Relaxed structures from a DFT study of these cases:
- an N dangling bond (backed by two Si) with added H near the interface of nitrided SiO2 on Si(110)
- an N dangling bond (backed by two Si) near the interface of nitrided SiO2 on Si(110)

They can include metastable forms and reference structures, such as a clean host or a free molecule. Learned potentials proposed many of the starting structures, and made any amorphous part.

A periodic cell (H5N8O68Si155, net moment 1 μB), relaxed in r2SCAN:
236
Lattice="10.8886 0 0 0 11.5491 0 -0.726 -0.4287 31.4864" pbc="T T T"
Si 1.286 7.744 0.553
Si 2.51 5.622 0.698
Si 7.729 1.746 0.867
Si 7.945 5.482 0.935
Si 6.65 7.459 0.918
Si 2.771 9.505 0.89
Si 7.936 9.419 1.042
Si 1.216 11.326 0.963
Si 6.528 11.307 0.954
Si 2.33 1.86 1.079
Si 1.061 3.831 1.082
Si 6.479 3.676 1.153
Si 10.753 7.581 2.609
Si 9.301 1.751 2.699
Si 3.806 5.681 2.733
Si 9.325 5.682 2.812
Si 5.281 7.504 2.843
Si 3.763 1.74 2.949
Si 10.584 3.721 2.924
Si 3.939 9.439 2.89
Si 9.336 9.462 2.901
Si 5.191 11.396 2.879
Si 10.704 11.382 2.865
Si 5.077 3.704 2.969
Si 1.122 7.563 4.646
Si 7.951 1.784 4.673
Si 2.468 5.643 4.684
Si 7.956 5.657 4.746
Si 2.495 9.463 4.748
Si 1.13 3.701 4.782
Si 6.59 3.723 4.766
Si 6.596 7.556 4.779
Si 7.954 9.472 4.802
Si 1.135 11.392 4.806
Si 6.607 11.412 4.757
Si 2.467 1.766 4.872
Si 9.306 1.797 6.624
Si 3.859 5.649 6.615
Si 10.667 7.571 6.617
Si 3.886 1.798 6.733
Si 5.24 3.728 6.691
Si 10.668 3.719 6.693
Si 9.315 5.648 6.672
Si 5.221 7.567 6.68
Si 3.869 9.497 6.669
Si 9.305 9.492 6.719
Si 5.24 11.415 6.689
Si 10.658 11.41 6.707
Si 1.152 7.585 8.548
Si 1.156 -0.112 8.607
Si 2.52 1.806 8.645
Si 7.955 1.804 8.566
Si 1.161 3.733 8.592
Si 6.605 3.739 8.598
Si 2.51 5.659 8.552
Si 7.96 5.662 8.604
Si 6.592 7.581 8.596
Si 2.509 9.51 8.59
Si 7.951 9.5 8.639
Si 6.601 11.429 8.615
Si -0.198 -0.107 10.529
Si 9.334 1.819 10.489
Si -0.196 3.741 10.505
Si 5.24 3.747 10.509
Si 3.877 5.671 10.474
Si 9.335 5.673 10.521
Si -0.194 7.598 10.499
Si 5.234 7.595 10.509
Si 3.877 9.52 10.508
Si 9.332 9.52 10.547
Si 5.243 -0.112 10.551
Si 3.891 1.818 10.559
Si 1.171 -0.094 12.447
Si 7.966 1.82 12.408
Si 1.172 3.747 12.414
Si 6.617 3.751 12.406
Si 2.525 5.682 12.4
Si 7.963 5.689 12.444
Si 1.166 7.611 12.429
Si 6.61 7.617 12.417
Si 2.534 9.533 12.441
Si 6.614 -0.095 12.479
Si 2.538 1.817 12.488
Si 7.977 9.529 12.482
Si 9.306 1.809 14.337
Si -0.255 3.749 14.276
Si 5.24 3.743 14.303
Si 3.933 5.692 14.286
Si 5.272 7.636 14.343
Si 3.927 9.57 14.349
Si -0.197 -0.088 14.36
Si 3.9 1.809 14.428
Si 9.325 5.696 14.373
Si -0.195 7.62 14.368
Si 9.345 9.548 14.414
Si 5.31 -0.09 14.459
Si 1.131 3.769 16.131
Si 2.513 5.66 16.137
Si 6.602 3.727 16.192
Si 1.287 7.646 16.202
Si 6.699 7.666 16.222
Si 1.095 -0.101 16.323
Si 2.433 1.844 16.299
Si 7.969 1.826 16.285
Si 7.93 5.675 16.29
Si 2.564 9.601 16.252
Si 8.092 9.547 16.424
Si 6.636 -0.132 16.462
Si 3.942 5.676 17.949
Si 5.239 7.599 18.003
Si 5.237 3.746 18.072
Si -0.141 3.81 18.06
Si 9.443 5.737 18.069
Si 0.013 7.54 18.131
Si 3.758 1.813 18.225
Si 9.343 1.911 18.186
Si 3.81 9.419 18.238
Si 5.106 -0.067 18.331
Si -0.243 -0.033 18.306
Si 9.495 9.418 18.386
O 0.976 3.996 19.286
O 6.33 4.033 19.317
H 8.483 1.986 19.404
O 3.218 5.866 19.426
O 5.965 7.496 19.483
O 2.771 8.957 19.465
O 0.728 0.254 19.615
O 9.069 5.973 19.696
N 0.668 7.122 19.755
O 8.657 9.089 19.79
O 5.649 0.435 19.875
N 3.172 1.445 19.905
Si 1.862 8.101 20.52
Si 1.67 1.075 20.625
Si 10.3 6.361 20.715
Si 4.63 1.314 20.825
Si 1.07 3.936 20.903
Si 6 4.07 20.904
Si 3.457 5.712 21.017
Si 5.937 7.165 21.053
O 4.977 2.859 21.16
O 0.908 2.368 21.28
N 5.2 5.579 21.334
Si 8.579 8.478 21.291
O 2.527 4.451 21.443
O 1.109 9.259 21.4
O 7.442 7.357 21.54
N -0.21 4.897 21.572
O 7.345 3.61 21.713
N 2.831 7.192 21.686
O 9.862 7.576 21.713
O 1.995 0.149 21.909
O 5.165 8.324 21.901
O 4.679 0.653 22.307
O 8.223 0.923 22.289
O 8.373 9.759 22.254
Si 1.734 10.242 22.502
Si 7.812 2.45 22.763
Si 3.813 8.145 22.764
O 3.106 9.574 23.048
Si 10.019 4.501 23.118
Si 8.071 11.063 23.121
O 9.199 3.088 23.337
O 8.987 5.644 23.616
Si 5.541 0.767 23.66
O 6.494 2.117 23.727
O 0.734 10.426 23.746
O 6.569 11.057 23.755
O 0.477 4.452 24.038
O 4.211 7.575 24.24
O 9.105 11.013 24.375
O 6.722 6.795 24.469
O 4.439 0.653 24.882
Si 8.13 6.109 24.907
Si -0.338 10.582 24.901
Si 5.315 6.954 25.247
Si 0.902 5.162 25.413
O 0.757 6.799 25.386
O 4.788 5.509 25.689
O 8.992 7.248 25.668
O 2.365 4.612 25.84
H 7.844 4.97 25.788
O -0.28 9.259 25.822
O 0.203 0.29 25.855
H 1.686 0.019 26.142
Si -0.422 7.668 26.136
Si 4.17 -0.039 26.296
O 4.717 10.033 26.405
O -0.27 4.732 26.452
Si 3.801 4.674 26.621
O 2.486 -0.332 26.691
O 5.57 7.72 26.669
O 4.616 3.276 26.828
O 8.973 0.11 27.348
Si -0.456 0.783 27.299
Si 5.573 9.125 27.445
O 4.707 0.815 27.515
O -0.451 2.361 27.451
O 7.064 9.741 27.554
O -0.316 7.424 27.73
Si -0.214 3.924 27.833
Si 4.833 2.315 28.117
O 3.554 5.305 28.095
Si 8.156 10.643 28.331
Si 1.828 10.704 28.271
O 0.595 0.165 28.388
O 1.417 9.173 28.377
O 1.244 4.145 28.464
O 9.567 4.506 28.846
O 4.834 9.098 28.906
O 6.197 2.289 28.968
Si 0.633 7.829 28.969
O 9.273 9.685 28.989
O 3.606 2.678 29.074
Si 2.295 5.194 29.128
O 1.738 6.698 29.211
O 3.039 10.979 29.269
O 7.403 -0.01 29.429
O 8.6 2.344 29.759
Si 7.239 1.512 29.99
Si 4.018 9.909 30.074
Si 9.112 3.804 30.239
N -0.163 7.989 30.481
Si 9.622 9.315 30.536
H 2.82 0.925 30.596
Si 3.409 3.088 30.638
N 2.613 4.626 30.704
O 8.043 4.745 30.993
O 3.053 9.016 31.011
O 4.966 10.82 30.985
O -0.5 3.494 31.145
N 2.614 1.71 31.2
O 4.872 3.338 31.25
H 5.055 7.071 31.19
O 8.228 8.937 31.223
O -0.574 10.636 31.182

A periodic cell (H5N8O68Si155, charge -1), relaxed in r2SCAN:
236
Lattice="10.8886 0 0 0 11.5491 0 -0.726 -0.4287 31.4864" pbc="T T T"
Si 1.325 7.812 0.567
Si 2.428 5.642 0.702
Si 7.809 1.802 0.788
Si 2.875 9.546 0.85
Si 6.57 11.406 0.947
Si 2.39 1.929 1.026
Si 0.966 3.809 1.001
Si 8.008 5.655 1.017
Si 6.67 7.574 0.96
Si 7.983 9.527 1.007
Si 1.321 11.377 0.992
Si 6.607 3.762 1.12
Si 10.808 7.65 2.636
Si 9.336 1.789 2.672
Si 3.785 5.71 2.73
Si 5.261 7.562 2.845
Si 3.802 1.83 2.927
Si 5.146 3.779 2.925
Si 10.613 3.758 2.935
Si 9.384 5.747 2.889
Si 3.962 9.516 2.899
Si 9.392 9.532 2.877
Si 10.78 11.448 2.886
Si 5.216 11.472 2.867
Si 7.985 1.817 4.648
Si 2.493 5.682 4.703
Si 1.155 7.611 4.67
Si 6.623 11.458 4.747
Si 1.151 3.741 4.793
Si 6.619 3.759 4.757
Si 7.981 5.698 4.781
Si 6.606 7.588 4.77
Si 2.522 9.517 4.756
Si 7.973 9.516 4.764
Si 1.17 11.447 4.836
Si 2.508 1.823 4.861
Si 9.314 1.819 6.621
Si 3.878 5.662 6.626
Si 10.682 7.596 6.624
Si 3.905 1.817 6.735
Si 5.263 3.746 6.683
Si 10.679 3.74 6.696
Si 9.328 5.668 6.7
Si 5.238 7.589 6.676
Si 3.885 9.515 6.675
Si 9.31 9.51 6.699
Si 5.258 11.435 6.682
Si 10.667 11.436 6.713
Si 1.153 -0.118 8.62
Si 2.524 1.802 8.641
Si 7.96 1.804 8.564
Si 1.161 3.725 8.6
Si 6.607 3.734 8.604
Si 2.516 5.655 8.555
Si 7.966 5.66 8.62
Si 1.154 7.581 8.559
Si 6.596 7.576 8.599
Si 2.513 9.508 8.588
Si 7.957 9.5 8.624
Si 6.601 11.426 8.618
Si -0.206 -0.131 10.535
Si 5.234 -0.135 10.549
Si 9.323 1.791 10.493
Si -0.201 3.716 10.511
Si 5.233 3.722 10.51
Si 3.867 5.645 10.484
Si 9.328 5.646 10.541
Si -0.2 7.573 10.505
Si 5.225 7.572 10.505
Si 3.866 9.495 10.513
Si 9.321 9.493 10.546
Si 3.878 1.792 10.565
Si 7.95 1.773 12.41
Si 1.154 3.7 12.428
Si 6.598 3.701 12.417
Si 2.508 5.638 12.405
Si 1.147 7.564 12.441
Si 6.59 7.568 12.416
Si 2.515 9.491 12.439
Si 1.151 -0.14 12.457
Si 6.592 -0.142 12.482
Si 2.521 1.772 12.493
Si 7.947 5.643 12.456
Si 7.958 9.484 12.476
Si 9.28 1.744 14.344
Si -0.28 3.685 14.285
Si 5.212 3.676 14.309
Si 3.905 5.625 14.294
Si 5.244 7.572 14.331
Si 3.9 9.506 14.343
Si -0.221 -0.154 14.365
Si 3.867 1.744 14.441
Si 9.299 5.628 14.388
Si -0.218 7.556 14.376
Si 9.319 9.483 14.408
Si 5.282 -0.153 14.458
Si 1.091 3.694 16.147
Si 2.479 5.579 16.139
Si 6.56 3.65 16.203
Si 1.259 7.567 16.21
Si 6.679 7.59 16.193
Si 2.544 9.522 16.245
Si 1.064 -0.184 16.331
Si 2.39 1.768 16.307
Si 7.934 1.755 16.284
Si 7.893 5.596 16.293
Si 8.064 9.477 16.411
Si 6.602 -0.204 16.46
Si 3.914 5.583 17.946
Si 5.234 7.492 17.974
Si 5.196 3.648 18.091
Si -0.186 3.734 18.079
Si 9.394 5.652 18.081
Si -0.022 7.441 18.134
Si 3.692 1.72 18.246
Si 9.301 1.83 18.186
Si 3.811 9.317 18.219
Si -0.289 -0.116 18.31
Si 5.064 -0.141 18.324
Si 9.465 9.324 18.375
O 0.908 3.949 19.306
O 6.298 3.945 19.315
H 8.431 1.897 19.395
O 3.192 5.78 19.411
O 6.016 7.332 19.409
O 2.742 8.809 19.375
O 0.674 0.207 19.598
O 9.037 5.869 19.702
N 0.63 7.009 19.735
O 8.595 8.959 19.73
O 5.617 0.392 19.834
N 3.112 1.33 19.91
Si 1.828 8.01 20.478
Si 1.599 1 20.657
Si 10.261 6.28 20.736
Si 4.587 1.238 20.819
Si 1.016 3.884 20.935
Si 5.963 3.983 20.914
Si 3.423 5.644 21.016
Si 5.914 7.085 21.001
O 4.9 2.798 21.115
O 1.07 9.216 21.243
O 0.851 2.314 21.268
N 5.168 5.509 21.311
Si 8.534 8.418 21.271
O 2.489 4.384 21.432
O 7.401 7.291 21.532
N -0.246 4.844 21.624
O 7.29 3.502 21.719
N 2.793 7.128 21.654
O 9.825 7.526 21.682
O 5.096 8.296 21.709
O 1.827 0.085 21.952
O 8.322 9.741 22.134
O 4.644 0.556 22.262
O 8.248 0.864 22.343
Si 1.595 10.133 22.468
Si 3.794 8.149 22.668
Si 7.777 2.369 22.812
O 3.042 9.548 22.902
Si 8.058 10.97 23.134
Si 9.994 4.471 23.208
O 9.129 3.079 23.384
Si 5.483 0.635 23.649
O 0.519 10.05 23.621
O 6.429 2.005 23.714
O 8.976 5.646 23.662
O 6.523 10.939 23.671
O 0.456 4.412 24.109
O 4.277 7.676 24.128
O 9.029 10.784 24.385
O 6.746 6.879 24.509
O 4.352 0.471 24.784
Si -0.36 10.454 24.92
Si 8.084 6.066 24.96
Si 5.351 7.226 25.256
Si 0.896 5.052 25.533
O 0.699 6.68 25.516
O 0.275 0.183 25.601
H 7.688 4.864 25.705
O 2.434 4.66 25.887
O 4.755 5.887 25.882
O 8.957 7.069 25.862
O -0.339 9.135 25.869
Si 4.04 -0.009 26.301
Si -0.458 7.582 26.254
H 0.923 2.064 26.489
O 5.591 8.264 26.474
O -0.234 4.511 26.556
O 2.781 10.561 26.633
Si 3.832 4.893 26.71
O 5.378 10.828 26.816
O 4.804 3.604 26.935
Si -0.027 1.036 27.058
O 9.327 0.173 27.172
O 3.811 1.292 27.195
Si 5.878 9.473 27.513
O 7.45 9.746 27.718
O -0.323 7.386 27.852
Si 4.622 2.399 28.007
Si -0.208 3.841 28.028
O 10.213 2.311 28.053
Si 1.999 10.604 28.085
O 0.88 0.174 28.168
O 3.489 5.515 28.168
Si 8.564 10.829 28.235
O 1.488 9.124 28.494
O 1.276 4.159 28.589
O 5.894 1.785 28.797
O 5.064 9.213 28.934
O 9.7 4.713 29.01
O 9.594 9.847 29.026
O 3.615 2.977 29.102
Si 0.628 7.87 29.053
Si 2.282 5.244 29.217
O 3.114 10.962 29.247
O 7.873 0.232 29.368
O 1.651 6.697 29.452
O 7.913 3.004 29.709
Si 7.157 1.591 29.833
Si 4.13 9.982 30.037
Si 8.988 4.046 30.281
H 2.827 1.046 30.506
N -0.166 8.071 30.59
Si 9.678 9.434 30.569
Si 3.498 3.202 30.679
N 2.665 4.704 30.814
O 5.047 10.922 30.984
O 3.233 9.062 31.059
N 2.764 1.77 31.22
O 10.071 3.276 31.221
O 4.998 3.434 31.227
O 8.239 5.19 31.155
H 5.117 7.116 31.208
O 8.213 9.088 31.156
O -0.582 10.715 31.35

A periodic cell (H5N8O68Si155, charge +1), relaxed in r2SCAN:
236
Lattice="10.8886 0 0 0 11.5491 0 -0.726 -0.4287 31.4864" pbc="T T T"
Si 1.325 7.779 0.545
Si 2.529 5.651 0.687
Si 7.741 1.781 0.864
Si 7.955 5.523 0.937
Si 6.667 7.502 0.913
Si 2.805 9.543 0.882
Si 6.53 11.346 0.914
Si 7.955 9.462 1.015
Si 1.248 11.359 0.989
Si 2.352 1.895 1.076
Si 1.075 3.862 1.083
Si 6.496 3.71 1.154
Si 10.772 7.623 2.6
Si 9.317 1.786 2.694
Si 3.825 5.721 2.731
Si 9.343 5.722 2.814
Si 5.299 7.546 2.84
Si 3.792 1.781 2.944
Si 10.599 3.76 2.924
Si 3.962 9.483 2.89
Si 9.35 9.503 2.889
Si 5.218 11.436 2.864
Si 10.723 11.422 2.877
Si 5.1 3.747 2.974
Si 1.133 7.599 4.646
Si 7.971 1.815 4.669
Si 2.483 5.681 4.68
Si 7.973 5.691 4.748
Si 2.51 9.499 4.745
Si 1.143 3.736 4.784
Si 6.608 3.754 4.772
Si 6.608 7.585 4.782
Si 7.969 9.505 4.793
Si 1.149 11.428 4.817
Si 6.622 11.445 4.75
Si 2.485 1.802 4.863
Si 9.315 1.819 6.631
Si 3.865 5.666 6.618
Si 10.676 7.595 6.617
Si 3.893 1.817 6.735
Si 5.249 3.749 6.692
Si 10.677 3.743 6.694
Si 9.323 5.668 6.678
Si 5.227 7.589 6.679
Si 3.873 9.514 6.673
Si 9.311 9.511 6.717
Si 5.246 11.435 6.681
Si 10.664 11.434 6.713
Si 1.154 -0.106 8.622
Si 6.595 -0.113 8.619
Si 2.521 1.815 8.648
Si 7.955 1.815 8.571
Si 1.159 3.738 8.6
Si 6.602 3.746 8.608
Si 2.513 5.667 8.555
Si 7.962 5.672 8.608
Si 1.152 7.592 8.557
Si 6.59 7.587 8.603
Si 2.51 9.518 8.595
Si 7.951 9.51 8.633
Si -0.205 -0.109 10.541
Si 9.324 1.812 10.5
Si -0.203 3.738 10.512
Si 5.233 3.745 10.517
Si 3.867 5.667 10.486
Si 9.327 5.669 10.534
Si -0.2 7.595 10.507
Si 5.224 7.593 10.514
Si 3.866 9.516 10.524
Si 9.323 9.515 10.55
Si 5.232 -0.113 10.554
Si 3.879 1.815 10.571
Si 7.952 1.805 12.418
Si 1.155 3.733 12.43
Si 6.605 3.734 12.42
Si 2.512 5.669 12.411
Si 1.153 7.596 12.446
Si 6.594 7.601 12.427
Si 1.155 -0.107 12.466
Si 6.597 -0.111 12.486
Si 2.524 1.806 12.502
Si 7.95 5.676 12.456
Si 2.519 9.523 12.46
Si 7.961 9.516 12.478
Si -0.278 3.727 14.29
Si 5.228 3.718 14.317
Si 3.918 5.665 14.298
Si 5.251 7.615 14.35
Si -0.218 -0.108 14.377
Si 3.881 1.786 14.449
Si 9.282 1.788 14.355
Si 9.301 5.675 14.394
Si -0.212 7.598 14.382
Si 9.326 9.524 14.405
Si 3.908 9.55 14.372
Si 5.292 -0.111 14.467
Si 1.109 3.735 16.142
Si 2.491 5.623 16.141
Si 6.579 3.707 16.214
Si 1.282 7.616 16.21
Si 6.666 7.649 16.233
Si 1.07 -0.129 16.347
Si 2.412 1.811 16.323
Si 7.951 1.808 16.308
Si 7.906 5.662 16.314
Si 2.545 9.577 16.28
Si 8.07 9.527 16.402
Si 6.619 -0.152 16.469
Si 3.904 5.648 17.963
Si 5.192 7.576 18.007
Si 5.199 3.716 18.088
Si -0.162 3.796 18.07
Si 9.443 5.731 18.077
Si 0.026 7.528 18.144
Si 9.327 1.893 18.213
Si -0.264 -0.057 18.336
Si 5.096 -0.097 18.341
Si 3.736 1.772 18.256
Si 3.775 9.408 18.283
Si 9.481 9.383 18.345
O 0.954 4.011 19.292
O 6.302 3.995 19.32
H 8.464 1.972 19.426
O 3.185 5.878 19.438
O 5.938 7.441 19.469
O 2.738 9.014 19.548
O 0.709 0.211 19.656
O 9.081 5.961 19.701
O 8.601 8.979 19.691
N 0.658 7.156 19.793
O 5.651 0.399 19.875
N 3.166 1.379 19.946
Si 1.641 1.074 20.643
Si 1.853 8.106 20.583
Si 10.285 6.375 20.74
Si 4.644 1.261 20.854
Si 1.043 3.946 20.911
Si 5.981 4.029 20.909
Si 3.438 5.696 21.027
Si 5.935 7.085 21.032
O 4.972 2.811 21.175
Si 8.503 8.426 21.212
O 0.875 2.372 21.265
N 5.171 5.53 21.328
O 2.506 4.439 21.447
O 7.453 7.228 21.485
N -0.219 4.916 21.593
O 1.115 9.24 21.562
O 7.342 3.614 21.701
N 2.847 7.19 21.715
O 9.828 7.617 21.703
O 5.223 8.261 21.899
O 1.913 0.185 21.989
O 8.127 9.752 22.04
O 8.217 0.941 22.207
O 4.739 0.586 22.324
Si 1.887 10.251 22.515
Si 7.817 2.453 22.745
Si 3.885 8.114 22.772
O 3.272 9.614 22.991
Si 8.08 11.044 22.966
Si 10.013 4.51 23.143
O 9.204 3.086 23.322
O 8.976 5.648 23.633
Si 5.587 0.748 23.699
O 6.514 2.119 23.716
O 6.689 11.09 23.807
O 9.373 10.823 23.938
O 0.472 4.476 24.055
O 1.156 10.418 24.084
O 4.223 7.597 24.269
O 6.724 6.818 24.485
H 1.856 10.456 24.781
O 4.468 0.627 24.88
Si 8.128 6.126 24.929
Si -0.335 10.622 24.953
Si 5.327 6.963 25.287
Si 0.904 5.188 25.431
O 0.753 6.83 25.397
O -0.017 0.424 25.745
O 4.795 5.511 25.685
O 8.993 7.276 25.671
O 2.37 4.645 25.842
H 7.845 4.994 25.819
O -0.296 9.288 25.831
Si -0.429 7.682 26.164
Si 4.165 -0.097 26.298
O 4.979 10.085 26.323
O -0.266 4.763 26.47
Si 3.809 4.679 26.624
O 2.593 10.997 26.599
O 5.573 7.708 26.715
O 4.615 3.279 26.821
Si -0.466 0.818 27.267
O 8.952 0.139 27.375
O 4.666 0.81 27.51
O -0.475 2.392 27.493
Si 5.636 9.14 27.453
O 7.156 9.654 27.657
O -0.326 7.45 27.752
Si -0.208 3.946 27.851
Si 4.817 2.299 28.101
O 3.567 5.321 28.093
Si 1.896 10.701 28.093
O 0.638 0.147 28.243
O 1.455 9.17 28.329
Si 8.196 10.652 28.376
O 1.256 4.161 28.471
O 9.587 4.552 28.868
O 4.816 9.174 28.871
O 6.183 2.271 28.958
Si 0.669 7.872 28.96
O 9.362 9.745 29.017
O 3.612 2.709 29.072
Si 2.307 5.213 29.124
O 1.743 6.712 29.214
O 2.982 11.017 29.254
O 7.427 -0.007 29.472
O 8.584 2.392 29.764
Si 7.239 1.53 29.98
Si 3.991 9.985 30.034
Si 9.114 3.841 30.245
H 2.709 0.977 30.516
N -0.111 8.034 30.493
Si 3.422 3.107 30.631
Si 9.672 9.352 30.555
N 2.631 4.65 30.706
O 8.056 4.793 31.004
O 3.079 9.065 31.012
O 4.956 10.88 30.962
N 2.625 1.728 31.192
O -0.507 3.512 31.165
H 5.063 7.108 31.193
O 8.267 8.955 31.22
O -0.564 10.675 31.237
O 4.877 3.359 31.264

A periodic cell (H5N8O68Si155, charge +1), relaxed in r2SCAN:
236
Lattice="10.8886 0 0 0 11.5491 0 -0.726 -0.4287 31.4864" pbc="T T T"
Si 1.321 7.776 0.546
Si 2.539 5.654 0.695
Si 7.754 1.781 0.869
Si 7.961 5.508 0.948
Si 6.68 7.492 0.908
Si 2.808 9.534 0.884
Si 6.546 11.34 0.929
Si 7.965 9.454 1.024
Si 1.254 11.354 0.97
Si 2.365 1.891 1.078
Si 1.092 3.857 1.083
Si 6.5 3.702 1.166
Si 10.78 7.617 2.603
Si 9.329 1.78 2.697
Si 3.832 5.715 2.736
Si 9.354 5.717 2.815
Si 5.309 7.539 2.835
Si 3.795 1.77 2.95
Si 10.609 3.755 2.919
Si 3.968 9.475 2.889
Si 9.36 9.497 2.893
Si 5.226 11.429 2.871
Si 10.734 11.415 2.865
Si 5.099 3.736 2.978
Si 1.141 7.592 4.648
Si 7.978 1.809 4.669
Si 2.49 5.674 4.683
Si 7.977 5.684 4.747
Si 2.518 9.492 4.745
Si 1.151 3.729 4.782
Si 6.613 3.747 4.772
Si 6.614 7.579 4.779
Si 7.977 9.498 4.796
Si 1.154 11.419 4.811
Si 6.629 11.438 4.755
Si 2.489 1.793 4.866
Si 9.321 1.813 6.63
Si 3.872 5.659 6.619
Si 10.681 7.588 6.616
Si 3.898 1.81 6.736
Si 5.254 3.742 6.692
Si 10.683 3.737 6.691
Si 9.328 5.661 6.676
Si 5.234 7.582 6.677
Si 3.88 9.508 6.671
Si 9.317 9.503 6.719
Si 5.253 11.429 6.684
Si 10.669 11.426 6.708
Si 1.158 -0.113 8.617
Si 2.525 1.808 8.646
Si 7.96 1.808 8.569
Si 1.164 3.732 8.598
Si 6.607 3.74 8.607
Si 2.518 5.66 8.555
Si 7.967 5.665 8.605
Si 1.157 7.585 8.555
Si 6.596 7.58 8.602
Si 2.515 9.512 8.59
Si 7.955 9.503 8.636
Si 6.601 11.43 8.621
Si -0.203 -0.117 10.534
Si 9.328 1.806 10.497
Si -0.199 3.732 10.509
Si 5.236 3.738 10.515
Si 3.872 5.66 10.485
Si 9.331 5.662 10.53
Si -0.197 7.588 10.503
Si 5.229 7.586 10.513
Si 3.872 9.509 10.516
Si 5.238 -0.12 10.555
Si 3.884 1.807 10.567
Si 9.325 9.508 10.553
Si 7.954 1.799 12.414
Si 1.16 3.725 12.427
Si 6.607 3.728 12.418
Si 2.514 5.663 12.409
Si 1.155 7.59 12.44
Si 6.597 7.594 12.428
Si 2.523 9.515 12.447
Si 1.159 -0.116 12.457
Si 6.6 -0.118 12.489
Si 2.527 1.797 12.494
Si 7.953 5.669 12.451
Si 7.965 9.51 12.485
Si 9.287 1.78 14.348
Si -0.272 3.72 14.287
Si 5.224 3.712 14.312
Si 3.916 5.661 14.299
Si -0.215 -0.116 14.367
Si 3.881 1.78 14.439
Si 9.31 5.667 14.383
Si -0.21 7.592 14.376
Si 5.255 7.607 14.351
Si 3.91 9.541 14.356
Si 9.328 9.519 14.416
Si 5.291 -0.119 14.469
Si 1.109 3.736 16.145
Si 2.493 5.625 16.146
Si 6.583 3.697 16.201
Si 1.272 7.612 16.209
Si 6.682 7.634 16.229
Si 1.075 -0.13 16.331
Si 2.415 1.815 16.309
Si 7.946 1.795 16.292
Si 7.911 5.644 16.295
Si 2.542 9.572 16.255
Si 8.072 9.519 16.42
Si 6.613 -0.162 16.477
Si 3.923 5.644 17.961
Si 5.217 7.57 18.006
Si 5.225 3.722 18.086
Si -0.169 3.779 18.073
Si 9.421 5.707 18.076
Si -0.004 7.505 18.136
Si 3.739 1.792 18.238
Si 9.316 1.879 18.195
Si 3.793 9.391 18.237
Si -0.267 -0.062 18.313
Si 5.081 -0.092 18.349
Si 9.478 9.383 18.378
O 0.941 3.977 19.3
O 6.325 4.021 19.319
H 8.45 1.95 19.407
O 3.195 5.827 19.433
O 2.755 8.909 19.448
O 5.933 7.473 19.486
O 0.708 0.24 19.609
O 9.049 5.942 19.699
N 0.647 7.089 19.756
O 8.617 9.034 19.754
O 5.615 0.408 19.89
N 3.146 1.438 19.907
Si 1.846 8.071 20.518
Si 1.645 1.06 20.629
Si 10.273 6.348 20.722
Si 4.601 1.301 20.839
Si 1.04 3.916 20.919
Si 5.992 4.054 20.91
Si 3.436 5.684 21.028
O 4.962 2.849 21.143
Si 5.906 7.144 21.06
O 0.874 2.348 21.287
N 5.178 5.556 21.338
Si 8.535 8.46 21.271
O 1.094 9.242 21.368
O 2.497 4.429 21.457
O 7.417 7.323 21.534
N -0.238 4.886 21.592
O 7.335 3.594 21.724
N 2.811 7.168 21.689
O 9.83 7.575 21.701
O 1.978 0.127 21.899
O 5.139 8.306 21.903
O 8.286 9.766 22.178
O 4.633 0.666 22.323
O 8.22 0.921 22.325
Si 1.7 10.222 22.488
Si 7.783 2.439 22.792
Si 3.787 8.133 22.771
O 3.063 9.551 23.047
Si 9.986 4.509 23.136
Si 8.009 11.033 23.108
O 9.158 3.104 23.399
O 8.977 5.671 23.635
Si 5.486 0.77 23.689
O 6.463 2.114 23.742
O 0.643 10.395 23.676
O 6.508 11.052 23.729
O 0.446 4.451 24.069
O 4.191 7.567 24.245
O 9.021 10.879 24.363
O 6.727 6.857 24.499
O 4.401 0.691 24.903
Si 8.133 6.167 24.925
Si -0.375 10.588 24.865
Si 5.306 6.983 25.264
Si 0.934 5.22 25.388
O 0.774 6.843 25.37
O 0.018 0.375 25.737
O 4.812 5.513 25.678
O 9.023 7.29 25.676
O 2.372 4.645 25.845
H 7.854 5.033 25.818
O -0.251 9.312 25.859
Si -0.395 7.724 26.143
Si 4.124 -0.059 26.308
H 10.231 2.655 26.256
O 4.913 10.103 26.298
O -0.248 4.786 26.456
Si 3.83 4.68 26.61
O 5.525 7.727 26.702
O 2.582 11.115 26.729
O 4.63 3.282 26.825
Si -0.457 0.683 27.23
O -0.484 2.433 27.193
O 8.932 0.169 27.422
Si 5.581 9.168 27.422
O 4.735 0.809 27.52
O 7.108 9.675 27.635
O -0.268 7.436 27.732
Si -0.177 4.076 27.871
Si 4.849 2.299 28.102
O 3.574 5.318 28.083
Si 1.896 10.769 28.169
O 0.624 0.247 28.322
O 1.417 9.244 28.396
Si 8.154 10.636 28.38
O 1.266 4.154 28.499
O 9.554 4.506 28.858
O 4.774 9.208 28.853
O 6.22 2.3 28.966
Si 0.682 7.892 28.962
O 9.331 9.728 29.003
O 3.64 2.711 29.075
Si 2.347 5.236 29.139
O 1.764 6.726 29.205
O 2.956 11.059 29.357
O 7.399 -0.022 29.484
O 8.639 2.331 29.735
Si 7.252 1.521 29.983
Si 3.989 9.991 30.057
Si 9.117 3.785 30.265
H 2.768 0.976 30.549
N -0.12 8.018 30.486
Si 9.669 9.344 30.544
Si 3.447 3.112 30.635
N 2.653 4.659 30.709
O 8.05 4.727 31.007
O 3.095 9.041 31.024
O 4.971 10.868 30.98
O -0.471 3.502 31.141
N 2.64 1.745 31.199
H 5.084 7.099 31.182
O 8.27 8.957 31.222
O -0.548 10.669 31.206
O 4.902 3.369 31.262
